Relaxed surfaces of BS (R-3m)

Miller indices refer to the conventional cell with roughly a = 3.0 Å, c = 20.1 Å. A slab's termination, or an adsorbate's site, needn't be the most stable one. Unless it was free, the lattice is the bulk crystal's, which may come from another functional.

A (0001) slab (4 B and 4 S atoms), relaxed in r2SCAN+rVV10:
8
Lattice="3.05 0 0 -1.525 2.6414 0 0 0 23.7831" pbc="T T F"
S 0 0 6.8
B 0 1.761 7.635
B 0 1.761 9.333
S 1.525 0.88 10.168
S 0 1.761 13.615
B 1.525 0.88 14.45
B 1.525 0.88 16.148
S 0 0 16.983
